Relaxed point defects in Cd3ZnTe4 (I-42m)

Each is one defect in a periodic cell, named by the atoms that it adds and removes. Nearby atoms may have rearranged, and its site needn't be the most stable one. Unless it was free, the lattice is the bulk crystal's, which may come from another functional.

In in place of one Cd atom (Cd17InTe24Zn6, charge +1), loosely relaxed in r2SCAN:
48
Lattice="3.2254 -9.6761 -6.4288 3.2254 9.6761 -6.4288 9.6761 -3.2254 6.4288" pbc="T T T"
Cd 6.455 -3.244 -9.643
In 6.449 3.22 -9.647
Te 4.922 -1.556 -7.964
Te 11.378 -1.534 -7.952
Te 7.977 1.539 -7.995
Te 4.931 4.908 -7.984
Te 7.972 -4.92 -7.946
Zn 6.46 -6.494 -6.436
Cd 9.677 -3.232 -6.428
Zn 6.414 -0.012 -6.418
Te 7.992 -7.984 -4.883
Te 4.902 -4.93 -4.875
Te 11.382 -4.911 -4.89
Te 7.974 -1.53 -4.904
Te 14.449 -1.536 -4.874
Te 4.921 1.537 -4.887
Te 11.348 1.527 -4.9
Te 7.984 4.909 -4.874
Te 4.925 7.96 -4.895
Cd 6.484 -9.704 -3.247
Cd 9.685 -6.442 -3.22
Cd 12.885 -3.252 -3.175
Cd 6.461 -3.199 -3.188
Cd 3.22 0.007 -3.218
Cd 9.654 0 -3.212
Cd 6.442 3.226 -3.194
Te 11.215 -8.147 -1.555
Te 8.15 -4.756 -1.548
Te 4.759 -1.676 -1.544
Te 11.196 -1.694 -1.55
Te 1.685 1.696 -1.546
Te 8.146 1.698 -1.538
Te 11.217 4.755 -1.531
Zn 9.674 -9.638 -0.015
Cd 6.461 -6.412 0.002
Cd 12.856 -6.437 -0.018
Zn 3.282 -3.212 0.011
Zn 9.671 -3.224 0.003
Cd 0.04 -0.022 -0.025
Cd 6.463 0.005 -0.003
Cd 12.881 -0.037 0.004
Zn 9.675 3.225 0.003
Te 11.205 -4.754 1.544
Te 8.142 -1.697 1.536
Te 11.222 1.693 1.526
Cd 9.647 -6.438 3.179
Cd 6.46 -3.223 3.217
Cd 9.682 0 3.191

In in place of one Cd atom (Cd17InTe24Zn6, charge -1), relaxed in r2SCAN:
48
Lattice="3.2254 -9.6761 -6.4288 3.2254 9.6761 -6.4288 9.6761 -3.2254 6.4288" pbc="T T T"
Cd 6.437 -3.207 -9.645
Cd 9.646 0.028 -9.633
Te 8.056 -4.923 -8.084
Te 11.329 -1.56 -8.027
Te 4.926 -1.464 -8.017
Te 4.746 5.029 -7.763
Te 8.117 1.365 -7.746
Zn 6.511 -6.416 -6.543
Cd 9.658 -3.234 -6.451
Zn 12.85 -0.059 -6.474
Cd 9.74 3.173 -6.369
Zn 6.389 6.508 -6.373
Zn 6.485 -0.096 -6.341
Te 5.1 -4.726 -5.168
Te 14.372 -1.559 -4.976
Te 7.947 -7.988 -4.931
Te 11.328 -4.943 -4.898
Te 4.935 1.506 -4.882
Te 8.005 4.933 -4.943
Te 4.871 8.061 -4.864
Te 8.039 -1.587 -4.799
Te 11.447 1.509 -4.839
Cd 12.891 -3.202 -3.284
Cd 6.525 3.214 -3.282
Cd 9.641 -6.483 -3.239
In 3.371 -6.339 -3.151
Cd 6.46 -3.275 -3.201
Cd 3.232 -0.006 -3.212
Cd 9.727 0.001 -3.194
Cd 12.925 3.236 -3.177
Cd 9.662 6.444 -3.226
Te 1.685 1.679 -1.557
Te 11.162 4.743 -1.566
Te 11.161 -8.145 -1.536
Te 8.15 -4.798 -1.517
Te 4.741 -1.727 -1.545
Te 11.227 -1.714 -1.514
Te 8.144 1.667 -1.541
Cd 12.897 -6.394 -0.101
Zn 9.672 -3.234 0.007
Cd 6.426 -0.02 -0.019
Zn 9.657 3.217 0.006
Cd 12.835 6.452 -0.04
Cd 12.847 -0.008 0.086
Te 11.215 -4.768 1.54
Te 8.136 -1.694 1.534
Te 11.145 1.699 1.6
Cd 9.633 -0.004 3.25

In in place of one Cd atom (Cd47InTe64Zn16, atomic moments summing to 0.6 μB), relaxed in r2SCAN:
128
Lattice="0 -12.9014 -12.8576 -12.9014 0 -12.8576 12.9014 0 -12.8576" pbc="T T T"
Te 1.538 -11.363 -33.688
Zn 0.003 -12.898 -32.147
Cd -3.223 -9.672 -32.133
Cd 3.229 -9.674 -32.136
Te -1.523 -11.369 -30.603
Te 4.925 -11.368 -30.599
Te 1.533 -7.98 -30.602
Cd -3.221 -12.899 -28.927
Cd 3.228 -12.899 -28.925
Cd 9.666 -12.896 -28.928
Cd -6.445 -9.672 -28.926
Cd 0.002 -9.672 -28.924
Cd -3.222 -6.446 -28.922
Cd 0.005 -3.229 -28.926
Te -4.756 -11.21 -27.257
Te 1.692 -11.209 -27.257
Te 8.142 -11.207 -27.251
Te -1.688 -8.138 -27.255
Te 4.76 -8.142 -27.259
Te 1.695 -4.76 -27.253
Cd 6.452 -12.895 -25.707
Zn -3.223 -9.674 -25.716
Zn 3.224 -9.674 -25.716
Cd -6.447 -6.447 -25.708
Cd -0.001 -6.447 -25.706
Te -8.144 -11.207 -24.18
Te -1.692 -11.205 -24.175
Te 4.756 -11.2 -24.172
Te -4.752 -8.146 -24.173
Te 1.698 -8.144 -24.174
Te 8.128 -8.118 -24.169
Te -1.701 -4.752 -24.175
Te 4.778 -4.772 -24.17
Te 11.133 -11.126 -24.09
Te 1.766 -1.76 -24.1
Cd -9.643 -12.891 -22.47
Cd -3.223 -12.897 -22.498
Cd 3.228 -12.899 -22.498
Cd -6.447 -9.676 -22.5
Cd 0 -9.674 -22.498
Cd 6.446 -9.671 -22.494
Cd -12.886 -9.638 -22.47
Cd -3.224 -6.452 -22.498
Cd 3.226 -6.451 -22.495
Cd -0.009 -3.254 -22.473
Cd -3.259 -0.007 -22.467
Te -4.917 -11.367 -20.829
Te 1.535 -11.366 -20.828
Te 7.975 -11.357 -20.812
Te -7.983 -7.987 -20.831
Te -1.534 -7.985 -20.828
Te 4.916 -7.981 -20.82
Te 11.367 -7.97 -20.81
Te -4.916 -4.916 -20.83
Te 1.539 -4.924 -20.814
Te 7.993 -4.907 -20.819
Te -1.532 -1.531 -20.832
Te 4.93 -1.537 -20.811
Zn -6.445 -12.896 -19.28
Cd -3.226 -9.675 -19.285
Cd 3.223 -9.675 -19.278
Zn -6.449 -6.452 -19.29
Zn -0.004 -6.451 -19.287
Zn -12.898 -6.441 -19.278
Zn 6.453 -6.444 -19.282
Cd -9.675 -3.229 -19.285
Cd -3.224 -3.226 -19.282
Cd 3.226 -3.225 -19.277
Cd 9.681 -3.219 -19.267
Zn -6.452 -0.003 -19.285
Te 4.934 -11.366 -17.753
Te 1.531 -7.969 -17.752
Te -1.531 -11.372 -17.743
Te -4.918 -7.979 -17.745
Te 7.985 -7.975 -17.742
Te -7.975 -4.922 -17.746
Te -1.525 -4.916 -17.746
Te 4.924 -4.914 -17.74
Te 11.377 -4.919 -17.738
Te -4.914 -1.529 -17.747
Te 1.532 -1.525 -17.746
Te 7.976 -1.525 -17.739
Cd -6.448 -9.674 -16.068
Cd -0.004 -9.659 -16.088
Cd -9.674 -6.451 -16.069
Cd -3.222 -6.446 -16.072
Cd 3.228 -6.449 -16.068
Cd -6.444 -3.225 -16.072
Cd 0.004 -3.222 -16.069
Cd 6.452 -3.221 -16.064
Cd -9.654 -0.007 -16.091
Te 1.768 -11.137 -14.456
Te -1.688 -8.138 -14.398
Te 4.785 -8.118 -14.404
Te -4.754 -4.758 -14.4
Te 1.696 -4.757 -14.4
Te 8.126 -4.773 -14.402
Te -8.138 -1.692 -14.398
Te -1.688 -1.689 -14.4
Te 4.765 -1.684 -14.396
Te 11.152 -1.746 -14.428
In 0.01 -12.876 -12.851
Zn -3.253 -9.638 -12.855
Zn 3.266 -9.645 -12.868
Cd -6.451 -6.448 -12.868
Cd 0.008 -6.45 -12.853
Zn -9.646 -3.25 -12.856
Zn 9.643 -3.25 -12.859
Zn -3.22 -3.225 -12.858
Zn 3.23 -3.221 -12.859
Cd -6.446 0.001 -12.854
Cd 0.002 0.001 -12.852
Te 1.704 -8.15 -11.325
Te -1.689 -4.757 -11.318
Te 4.755 -4.754 -11.315
Te -4.748 -1.694 -11.318
Te 1.701 -1.693 -11.318
Te 8.145 -1.694 -11.316
Cd 3.227 -6.45 -9.643
Cd -3.221 -6.44 -9.634
Cd -6.442 -3.221 -9.636
Cd 0.005 -3.223 -9.641
Cd 6.448 -3.225 -9.641
Te 1.536 -4.919 -7.973
Te -1.534 -1.536 -7.971
Te 4.917 -1.534 -7.97
Zn -0.001 0.001 -6.431
Te 1.53 -1.531 -4.886

In in place of one Cd atom (Cd17InTe24Zn6, charge +1), relaxed in HSE06:
48
Lattice="3.2254 -9.6761 -6.4288 3.2254 9.6761 -6.4288 9.6761 -3.2254 6.4288" pbc="T T T"
Cd 6.411 -3.237 -9.619
Te 7.967 -4.931 -7.979
Te 4.917 -1.533 -7.956
Te 11.336 -1.55 -7.978
Te 4.914 4.893 -7.971
Te 7.982 1.53 -7.946
Zn 6.455 -6.439 -6.385
Cd 9.643 -3.235 -6.428
Zn 6.444 0 -6.399
Cd 3.225 3.204 -6.427
Te 8.003 -7.994 -4.894
Te 4.904 -4.903 -4.885
Te 11.344 -4.909 -4.891
Te 14.452 -1.56 -4.891
Te 7.991 -1.541 -4.882
Te 4.903 1.541 -4.868
Te 11.368 1.525 -4.884
Te 7.983 4.916 -4.88
Te 4.893 7.999 -4.891
Cd 6.459 -9.632 -3.2
Cd 3.266 -6.447 -3.199
Cd 9.668 -6.447 -3.213
Cd 12.882 -3.271 -3.195
Cd 6.462 -3.23 -3.216
Cd 3.24 -0.045 -3.238
Cd 9.675 -0.009 -3.217
Cd 6.45 3.222 -3.209
Te 11.223 -1.691 -1.555
Te 8.166 1.707 -1.551
Te 11.211 -8.137 -1.547
Te 8.138 -4.766 -1.544
Te 4.781 -1.683 -1.543
Te 1.675 1.673 -1.547
Te 11.224 4.766 -1.548
Zn 9.655 -9.667 -0.041
Cd 12.899 -6.453 -0.008
Cd 6.457 -6.445 0.001
Zn 3.25 -3.237 -0.041
Zn 9.683 -3.23 -0.019
Cd 6.472 0.017 -0.016
Zn 9.663 3.213 0.05
Te 11.215 -4.767 1.526
Te 8.142 -1.69 1.517
Te 11.225 1.67 1.547
Cd 9.717 -6.478 3.186
Cd 6.435 -3.185 3.182
Cd 9.634 0.011 3.19
In 9.674 -3.229 6.422

In in place of one Cd atom (Cd17InTe24Zn6, charge -1), relaxed in HSE06:
48
Lattice="3.2254 -9.6761 -6.4288 3.2254 9.6761 -6.4288 9.6761 -3.2254 6.4288" pbc="T T T"
Cd 9.668 -0.107 -9.691
Cd 6.364 3.224 -9.685
Cd 6.448 -3.324 -9.597
Te 7.995 1.53 -8.075
Te 4.921 -1.548 -7.988
Te 11.396 -1.504 -7.955
Te 4.922 4.928 -7.961
Te 8.068 -4.91 -7.918
Zn 6.482 -6.461 -6.492
Zn 6.501 0.017 -6.492
Cd 9.731 -3.18 -6.417
Zn 12.772 0.137 -6.402
Cd 3.231 3.244 -6.421
Zn 6.576 6.315 -6.424
In 3.601 -9.264 -5.898
Te 7.958 -8.027 -4.903
Te 4.898 -4.955 -4.925
Te 11.356 -4.928 -4.881
Te 7.995 -1.526 -4.897
Te 4.976 1.543 -4.95
Te 11.298 1.652 -4.828
Te 8.096 4.851 -4.847
Te 5.106 7.643 -4.767
Te 14.059 -1.326 -4.705
Cd 6.441 -3.248 -3.262
Cd 3.283 -0.024 -3.312
Cd 9.653 -6.476 -3.248
Cd 9.668 0.01 -3.202
Cd 6.46 3.222 -3.218
Cd 12.8 -3.244 -3.134
Cd 12.849 3.314 -3.105
Cd 9.74 6.4 -3.114
Te 1.853 1.827 -1.807
Te 11.194 -8.139 -1.553
Te 8.133 -4.768 -1.575
Te 4.768 -1.716 -1.575
Te 11.149 -1.676 -1.464
Te 8.148 1.706 -1.522
Te 11.363 4.934 -1.36
Zn 9.738 3.32 -0.063
Cd 6.434 -6.47 -0.049
Cd 12.897 -6.461 -0.022
Zn 9.63 -3.236 0.039
Cd 6.436 -0.005 -0.028
Te 11.2 -4.794 1.536
Te 11.196 1.725 1.501
Te 8.082 -1.696 1.552
Cd 9.65 0.034 3.143

In in place of one Cd atom (Cd17InTe24Zn6, atomic moments summing to 0.6 μB), relaxed in HSE06:
48
Lattice="3.2254 -9.6761 -6.4288 3.2254 9.6761 -6.4288 9.6761 -3.2254 6.4288" pbc="T T T"
In 6.463 -0.005 -12.818
Cd 6.445 -3.254 -9.624
Te 8.013 -4.91 -7.955
Te 4.919 -1.535 -7.978
Te 11.396 -1.537 -7.963
Te 7.992 1.538 -7.991
Te 4.901 4.926 -7.966
Zn 6.474 -6.439 -6.425
Cd 9.694 -3.21 -6.43
Zn 6.463 0.009 -6.44
Zn 6.48 6.411 -6.436
Te 7.988 -7.999 -4.884
Te 4.908 -4.916 -4.895
Te 11.366 -4.915 -4.89
Te 7.989 -1.538 -4.894
Te 4.917 1.533 -4.905
Te 11.34 1.542 -4.891
Te 7.998 4.883 -4.896
Te 14.364 -1.466 -4.827
Te 4.998 7.897 -4.822
Cd 6.475 -9.681 -3.195
Cd 9.675 -6.451 -3.222
Cd 3.226 -6.427 -3.201
Cd 6.454 -3.23 -3.226
Cd 12.875 -3.23 -3.194
Cd 3.239 -0.006 -3.237
Cd 9.668 -0.004 -3.214
Cd 6.444 3.218 -3.217
Te 4.749 -1.705 -1.558
Te 1.743 1.745 -1.602
Te 11.16 4.711 -1.59
Te 11.214 -8.136 -1.545
Te 8.137 -4.766 -1.548
Te 11.191 -1.691 -1.525
Te 8.109 1.659 -1.542
Zn 9.656 -9.642 0
Cd 6.453 -6.456 -0.008
Cd 12.905 -6.448 -0.011
Zn 9.664 -3.234 0.011
Cd 6.426 -0.024 -0.004
Cd 12.895 -0.003 -0.004
Zn 9.646 3.204 -0.014
Te 11.219 -4.769 1.54
Te 8.128 -1.689 1.544
Te 11.213 1.699 1.526
Cd 9.676 -6.464 3.192
Cd 6.433 -3.227 3.191
Cd 9.667 0.019 3.19

N in place of one Te atom (Cd18NTe23Zn6, charge +1), relaxed in r2SCAN:
48
Lattice="3.2254 -9.6761 -6.4288 3.2254 9.6761 -6.4288 9.6761 -3.2254 6.4288" pbc="T T T"
Cd 6.607 -3.21 -9.781
Cd 9.031 0.007 -9.41
Cd 6.446 2.564 -9.365
Te 5.571 -0.884 -8.424
N 7.106 0.641 -8.354
Te 11.17 -1.416 -8.044
Te 5.067 4.76 -8.044
Te 7.916 -4.881 -7.881
Cd 9.705 -3.211 -6.419
Zn 6.821 0.368 -6.4
Cd 3.275 3.312 -6.388
Zn 6.441 -6.501 -6.343
Te 14.425 -1.454 -5.108
Te 4.991 7.952 -5.105
Te 11.363 -4.909 -4.856
Te 8.028 -1.451 -4.911
Te 5.027 1.603 -4.914
Te 11.369 1.508 -4.827
Te 7.943 4.936 -4.825
Te 7.774 -8.081 -4.673
Te 4.887 -5.19 -4.601
Cd 12.928 -3.084 -3.378
Cd 9.599 -6.453 -3.268
Cd 6.421 -3.169 -3.306
Cd 3.349 0.028 -3.237
Cd 9.627 -0.004 -3.081
Cd 6.411 3.24 -3.074
Cd 12.975 3.188 -3.134
Te 11.184 -8.127 -1.605
Te 8.202 -4.641 -1.589
Te 4.842 -1.661 -1.552
Te 1.759 1.682 -1.567
Te 11.159 4.743 -1.596
Te 11.316 -1.655 -1.519
Te 8.083 1.684 -1.421
Zn 9.565 -9.619 -0.14
Zn 3.329 -3.283 -0.139
Zn 9.75 -3.164 -0.019
Zn 9.672 3.247 0.021
Cd 6.357 0.041 0.172
Cd 6.881 -5.999 0.436
Cd 12.526 -7.009 0.567
Te 11.253 -4.741 1.577
Te 8.172 -1.682 1.556
Te 11.217 1.733 1.57
Cd 6.394 -3.109 3.245
Cd 9.734 -0.016 3.231
Cd 9.668 -3.25 6.316

N in place of one Te atom (Cd48NTe63Zn16, charge -1), relaxed in r2SCAN:
128
Lattice="0 -12.9014 -12.8576 -12.9014 0 -12.8576 12.9014 0 -12.8576" pbc="T T T"
Cd 2.845 -12.583 -34.966
Cd 0.316 -10.06 -34.97
N 1.525 -11.375 -33.662
Zn 0.406 -12.503 -32.529
Cd 2.838 -10.052 -32.448
Zn -0.005 -6.496 -32.155
Zn 6.405 -12.892 -32.149
Cd -3.177 -9.661 -32.126
Te -1.415 -11.383 -30.723
Te 4.832 -11.324 -30.695
Te 1.566 -8.064 -30.696
Cd -3.156 -12.85 -29.005
Cd -0.016 -9.663 -28.975
Cd 6.407 -9.703 -28.97
Cd 3.194 -6.494 -28.973
Cd -6.45 -9.666 -28.913
Cd -0.003 -3.231 -28.918
Te -4.761 -11.234 -27.261
Te 1.691 -11.206 -27.285
Te -1.687 -8.142 -27.258
Te 4.758 -8.141 -27.266
Te 8.148 -11.192 -27.248
Te 1.707 -4.755 -27.249
Cd 0.007 -12.886 -25.724
Zn -3.239 -9.674 -25.726
Zn 3.219 -9.68 -25.733
Zn 9.734 -9.695 -25.665
Cd -6.457 -6.452 -25.699
Cd 6.45 -6.453 -25.706
Cd -0.002 -6.44 -25.707
Zn -3.222 -3.222 -25.713
Zn 3.208 -3.173 -25.669
Cd -6.509 -12.861 -25.64
Zn -9.684 -9.679 -25.646
Cd 0.002 -0.006 -25.641
Te -1.696 -11.204 -24.18
Te 4.759 -11.202 -24.179
Te -4.773 -8.157 -24.166
Te 1.699 -8.14 -24.178
Te 8.155 -8.146 -24.172
Te -1.692 -4.75 -24.165
Te 4.759 -4.747 -24.171
Te -8.259 -11.252 -24.057
Te 11.303 -11.168 -24.075
Te 1.743 -1.602 -24.073
Cd -3.239 -12.888 -22.494
Cd 3.228 -12.9 -22.502
Cd -6.519 -9.66 -22.492
Cd -0.002 -9.669 -22.501
Cd 6.464 -9.683 -22.49
Cd -9.676 -6.5 -22.5
Cd 9.728 -6.491 -22.482
Cd -3.241 -6.445 -22.498
Cd 3.221 -6.436 -22.489
Cd -6.448 -3.236 -22.498
Cd -0.006 -3.175 -22.504
Cd 6.41 -3.169 -22.479
Cd -3.169 -0.012 -22.499
Te 11.456 -8.073 -20.872
Te 4.832 -1.439 -20.869
Te -4.932 -11.356 -20.833
Te 1.537 -11.361 -20.828
Te 8.013 -11.363 -20.828
Te -8.107 -8.09 -20.771
Te -1.535 -7.979 -20.827
Te 4.921 -7.982 -20.828
Te -4.923 -4.92 -20.805
Te 1.542 -4.888 -20.825
Te 7.993 -4.907 -20.849
Te -1.414 -1.421 -20.804
Zn -0.003 -12.896 -19.288
Zn 6.465 -12.891 -19.298
Cd -3.234 -9.678 -19.283
Cd 3.23 -9.67 -19.271
Zn -6.517 -6.509 -19.315
Zn 0.014 -6.434 -19.297
Zn 6.462 -6.438 -19.292
Cd -3.161 -3.162 -19.324
Cd 3.243 -3.17 -19.267
Cd 9.671 -3.224 -19.268
Te 1.519 -1.414 -17.862
Te -4.929 -7.983 -17.75
Te 7.987 -7.983 -17.752
Te -1.521 -4.899 -17.759
Te 4.92 -4.912 -17.753
Te 11.379 -4.93 -17.755
Te -4.898 -1.521 -17.76
Te 7.969 -1.517 -17.753
Te -1.531 -11.365 -17.742
Te 4.925 -11.369 -17.744
Te 1.534 -7.977 -17.742
Te -7.99 -4.922 -17.75
Cd 3.219 -12.889 -16.055
Cd 0.011 -9.68 -16.053
Cd -3.22 -6.449 -16.079
Cd 3.233 -6.444 -16.056
Cd 9.677 -6.448 -16.07
Cd -6.45 -3.215 -16.078
Cd 0.043 -3.151 -16.145
Cd 6.452 -3.22 -16.069
Cd 3.237 -0.004 -16.119
Cd 9.673 0 -16.058
Te 1.689 -11.212 -14.372
Te 4.745 -8.151 -14.373
Te -1.683 -8.135 -14.39
Te -4.759 -4.757 -14.404
Te 1.665 -4.755 -14.404
Te 8.139 -4.76 -14.394
Te -8.137 -1.679 -14.389
Te -1.678 -1.672 -14.43
Te 4.759 -1.678 -14.404
Te 11.222 -1.681 -14.384
Zn -3.215 -3.209 -12.878
Zn 3.224 -3.227 -12.873
Cd 0.034 -6.502 -12.787
Cd 6.463 0 -12.848
Te -1.692 -4.755 -11.326
Te 4.739 -4.766 -11.311
Te -4.759 -1.685 -11.324
Te 1.691 -1.689 -11.325
Te 8.153 -1.691 -11.307
Te 1.643 -8.253 -11.203
Cd -0.001 -3.227 -9.639
Te 1.532 -4.924 -7.977
Te -1.54 -1.53 -7.97
Te 4.915 -1.535 -7.969
Cd 3.212 -3.231 -6.426
Te 1.528 -1.526 -4.884

N in place of one Te atom (Cd48NTe63Zn16, atomic moments summing to 0.7 μB), relaxed in r2SCAN:
128
Lattice="0 -12.9014 -12.8576 -12.9014 0 -12.8576 12.9014 0 -12.8576" pbc="T T T"
Cd 2.81 -12.723 -35.069
Cd 0.189 -10.084 -35.075
N 1.153 -11.747 -33.988
Zn 0.217 -12.681 -32.566
Cd -3.188 -9.656 -32.136
Te -1.426 -11.395 -30.743
Te 4.942 -11.378 -30.571
Te 1.506 -7.936 -30.57
Cd -3.156 -12.848 -28.99
Cd -6.452 -9.672 -28.915
Cd -0.038 -9.731 -28.945
Te -4.769 -11.237 -27.258
Te 1.693 -11.2 -27.259
Te -1.693 -8.153 -27.278
Te 8.173 -11.209 -27.227
Te 4.775 -8.119 -27.244
Te 1.687 -4.723 -27.226
Cd -0.002 -12.892 -25.707
Cd 6.435 -12.9 -25.719
Zn -3.241 -9.685 -25.737
Zn 3.23 -9.666 -25.718
Cd -0.002 -6.464 -25.72
Cd -0.018 -0.022 -25.699
Cd -6.509 -12.86 -25.63
Zn -9.692 -9.689 -25.649
Te -1.698 -11.195 -24.18
Te 4.759 -11.2 -24.179
Te -4.776 -8.158 -24.185
Te 1.697 -8.14 -24.178
Te 8.163 -8.139 -24.16
Te -1.713 -4.78 -24.201
Te 4.762 -4.739 -24.158
Te 11.246 -11.212 -24.134
Te 1.691 -1.661 -24.134
Te -8.287 -11.268 -24.041
Cd -3.226 -12.893 -22.5
Cd 3.225 -12.895 -22.501
Cd -6.467 -9.731 -22.542
Cd 0 -9.671 -22.5
Cd 6.46 -9.676 -22.493
Cd -3.235 -6.466 -22.507
Cd 3.223 -6.441 -22.491
Cd -0.021 -3.243 -22.53
Cd 6.409 -3.159 -22.466
Te 11.469 -8.075 -20.874
Te -7.908 -7.893 -20.89
Te -1.503 -1.509 -20.863
Te 4.811 -1.438 -20.86
Te -4.911 -11.351 -20.825
Te 1.537 -11.359 -20.828
Te 8.007 -11.36 -20.832
Te -1.533 -7.979 -20.828
Te 4.918 -7.984 -20.83
Te -4.876 -4.87 -20.834
Te 1.535 -4.899 -20.827
Te 7.987 -4.906 -20.849
Zn 0 -12.892 -19.29
Zn 6.465 -12.884 -19.296
Cd -3.218 -9.663 -19.271
Cd 3.229 -9.669 -19.273
Zn -6.392 -6.381 -19.279
Zn 0.01 -6.44 -19.291
Zn 6.457 -6.44 -19.298
Cd -3.183 -3.182 -19.267
Cd 3.227 -3.194 -19.263
Cd 9.665 -3.222 -19.283
Cd -9.297 -9.276 -18.929
Te 1.492 -1.426 -17.881
Te 7.978 -7.989 -17.759
Te 4.908 -4.924 -17.756
Te 11.371 -4.93 -17.766
Te 7.958 -1.519 -17.763
Te -1.529 -11.363 -17.743
Te 4.922 -11.367 -17.746
Te -4.902 -7.957 -17.734
Te 1.531 -7.98 -17.743
Te -7.963 -4.891 -17.734
Te -1.512 -4.903 -17.744
Te -4.901 -1.506 -17.747
Cd -3.231 -12.9 -16.08
Cd 3.223 -12.886 -16.059
Cd 0.011 -9.677 -16.056
Cd 3.223 -6.451 -16.054
Cd 9.667 -6.457 -16.084
Cd 0.036 -3.156 -16.125
Cd 6.437 -3.228 -16.084
Cd 3.156 -0.028 -16.091
Cd -6.402 -9.654 -16.023
Cd -9.659 -6.392 -16.024
Cd -3.194 -6.43 -16.044
Cd -6.43 -3.184 -16.047
Te 1.685 -11.215 -14.376
Te 4.734 -8.165 -14.373
Te -1.669 -8.135 -14.379
Te 1.661 -4.763 -14.401
Te 8.125 -4.771 -14.415
Te -4.752 -4.746 -14.388
Te -8.139 -1.666 -14.38
Te -1.679 -1.669 -14.42
Te 4.741 -1.681 -14.426
Te 11.199 -1.7 -14.414
Cd 6.434 -6.459 -12.861
Zn -3.214 -3.202 -12.861
Zn 3.211 -3.226 -12.885
Zn 9.661 -3.238 -12.879
Zn -3.183 -9.67 -12.82
Cd 0.034 -6.499 -12.776
Cd -6.429 -6.428 -12.814
Zn -9.666 -3.186 -12.822
Te -1.686 -4.753 -11.318
Te 4.737 -4.761 -11.333
Te -4.764 -1.68 -11.313
Te 1.699 -1.686 -11.327
Te 8.122 -1.708 -11.345
Te 1.632 -8.275 -11.187
Cd 3.157 -6.441 -9.691
Cd 6.433 -3.226 -9.651
Cd 9.667 -0.022 -9.67
Cd -3.167 -6.478 -9.616
Cd -0.006 -3.207 -9.648
Te 1.541 -4.889 -7.973
Te -1.539 -1.526 -7.965
Te 4.922 -1.525 -7.973
Zn -0.017 -6.441 -6.487
Zn -6.465 -0.005 -6.478
Cd 3.234 -3.204 -6.414
Te 1.531 -1.521 -4.886
Cd -0.003 -3.227 -3.225

One interstitial H atom (Cd18HTe24Zn6, charge +1), relaxed in r2SCAN:
49
Lattice="3.2254 -9.6761 -6.4288 3.2254 9.6761 -6.4288 9.6761 -3.2254 6.4288" pbc="T T T"
Cd 6.48 -3.274 -9.652
Te 8.258 1.814 -8.262
Te 7.984 -4.948 -7.976
Te 4.879 -1.567 -8.029
Te 4.902 4.922 -7.951
Te 11.362 -1.56 -7.944
H 7.305 0.921 -7.198
Cd 9.669 -3.278 -6.453
Zn 6.443 -6.456 -6.423
Zn 12.895 -0.003 -6.43
Zn 6.055 -0.396 -6.061
Te 8.011 -7.97 -4.909
Te 4.937 -4.862 -4.922
Te 11.375 -4.92 -4.887
Te 8.016 -1.565 -4.858
Te 14.414 -1.551 -4.902
Te 11.374 1.519 -4.877
Te 4.88 1.559 -4.854
Te 7.968 4.923 -4.878
Te 4.889 7.969 -4.907
Cd 3.103 -6.305 -3.354
Cd 6.578 -9.807 -3.339
Cd 9.693 -6.453 -3.217
Cd 6.443 -3.233 -3.168
Cd 12.853 -3.187 -3.22
Cd 3.186 -0.008 -3.173
Cd 9.673 0.036 -3.186
Cd 6.492 3.212 -3.187
Cd 12.894 3.234 -3.205
Cd 9.677 6.443 -3.201
Te 8.19 -4.733 -1.55
Te 11.191 -8.163 -1.55
Te 4.751 -1.69 -1.528
Te 11.192 -1.684 -1.534
Te 1.677 1.701 -1.522
Te 8.148 1.687 -1.516
Te 11.202 4.751 -1.535
Cd 12.846 -6.459 -0.029
Zn 3.221 -3.222 0.001
Zn 9.68 -3.212 0.027
Cd 6.463 -0.018 -0.003
Cd 12.863 0.007 -0.026
Zn 9.683 3.226 0.011
Cd 6.574 -6.326 0.104
Te 11.207 -4.761 1.548
Te 11.203 1.686 1.548
Te 8.135 -1.703 1.554
Cd 9.671 -0.006 3.213
Cd 9.662 -3.225 6.406

One interstitial H atom (Cd18HTe24Zn6, atomic moments summing to 0.6 μB), loosely relaxed in r2SCAN:
49
Lattice="3.2254 -9.6761 -6.4288 3.2254 9.6761 -6.4288 9.6761 -3.2254 6.4288" pbc="T T T"
Cd 6.432 -3.233 -9.623
Te 8.383 1.938 -8.373
Te 7.974 -4.932 -7.98
Te 4.856 -1.565 -7.979
Te 11.333 -1.565 -7.957
Te 4.908 4.909 -7.948
H 7.223 0.788 -7.123
Zn 6.443 -6.45 -6.427
Cd 9.633 -3.253 -6.417
Cd 16.099 -3.23 -6.407
Zn 12.862 -0.015 -6.437
Cd 3.226 3.221 -6.401
Zn 6.444 6.443 -6.415
Zn 6.269 -0.171 -6.238
Te 8.053 -7.984 -4.975
Te 4.913 -4.847 -4.964
Te 11.368 -4.918 -4.894
Te 14.395 -1.539 -4.889
Te 11.362 1.515 -4.874
Te 7.969 4.9 -4.874
Te 4.896 7.966 -4.884
Te 7.968 -1.609 -4.815
Te 4.834 1.515 -4.801
Cd 6.565 -9.734 -3.337
Cd 3.154 -6.332 -3.337
Cd 9.668 -6.453 -3.23
Cd 6.433 -3.289 -3.156
Cd 12.872 -3.221 -3.2
Cd 9.663 -0.021 -3.217
Cd 6.442 3.197 -3.205
Cd 12.887 3.212 -3.195
Cd 9.662 6.44 -3.204
Cd 3.166 -0.02 -3.135
Te 11.161 -8.173 -1.554
Te 8.168 1.693 -1.556
Te 8.237 -4.713 -1.521
Te 4.753 -1.712 -1.518
Te 11.224 -1.666 -1.523
Te 1.647 1.698 -1.499
Te 11.201 4.754 -1.531
Cd 12.827 -6.455 -0.05
Zn 9.729 -3.19 0.038
Cd 6.5 -0.021 -0.049
Zn 9.673 3.223 0.009
Cd 6.567 -6.346 0.058
Te 11.202 -4.774 1.571
Te 8.14 -1.705 1.554
Te 11.198 1.691 1.55
Cd 9.664 -0.001 3.217
